Relaxed crystal structures

Zr3AuS (Cmcm), relaxed in r2SCAN+rVV10:
{"group": "Cmcm", "cell": {"a": 3.686, "b": 11.403, "c": 9.52}, "sites": [["Zr", "4c", 0, 0.0608, 0.25], ["Zr", "8f", 0, 0.3584, 0.0602], ["Au", "4c", 0, 0.7495, 0.25], ["S", "4a", 0, 0, 0]]}

Cs2Ag2ZrSe4 (C222), relaxed in r2SCAN+rVV10:
{"group": "C222", "cell": {"a": 6.279, "b": 14.307, "c": 6.27}, "sites": [["Cs", "4k", 0.25, 0.25, 0.2694], ["Ag", "2a", 0, 0, 0], ["Ag", "2c", 0.5, 0, 0.5], ["Zr", "2b", 0, 0.5, 0], ["Se", "8l", 0.2333, 0.3952, 0.7683]]}

ZrGeTe3 (Pnma), relaxed in r2SCAN+D4:
{"group": "Pnma", "cell": {"a": 10.564, "b": 4.029, "c": 15.198}, "sites": [["Zr", "4c", 0.1558, 0.25, 0.0414], ["Ge", "4c", 0.0712, 0.25, 0.6373], ["Te", "4c", 0.0077, 0.25, 0.8812], ["Te", "4c", 0.1722, 0.25, 0.4696], ["Te", "4c", 0.2843, 0.25, 0.2096]]}

Ra2ZrS4 (I4/mmm), relaxed in r2SCAN+rVV10:
{"group": "I4/mmm", "cell": {"a": 4.998, "c": 16.167}, "sites": [["Ra", "4e", 0, 0, 0.3577], ["Zr", "2a", 0, 0, 0], ["S", "4c", 0, 0.5, 0], ["S", "4e", 0, 0, 0.1603]]}

Cs2Ag2ZrSe4 (P42/mcm), relaxed in r2SCAN+rVV10:
{"group": "P4_2/mcm", "cell": {"a": 6.28, "c": 14.264}, "sites": [["Cs", "4i", 0.2681, 0.2681, 0], ["Ag", "4e", 0, 0.5, 0.25], ["Zr", "2b", 0, 0, 0.25], ["Se", "8o", 0.2318, 0.2318, 0.3552]]}
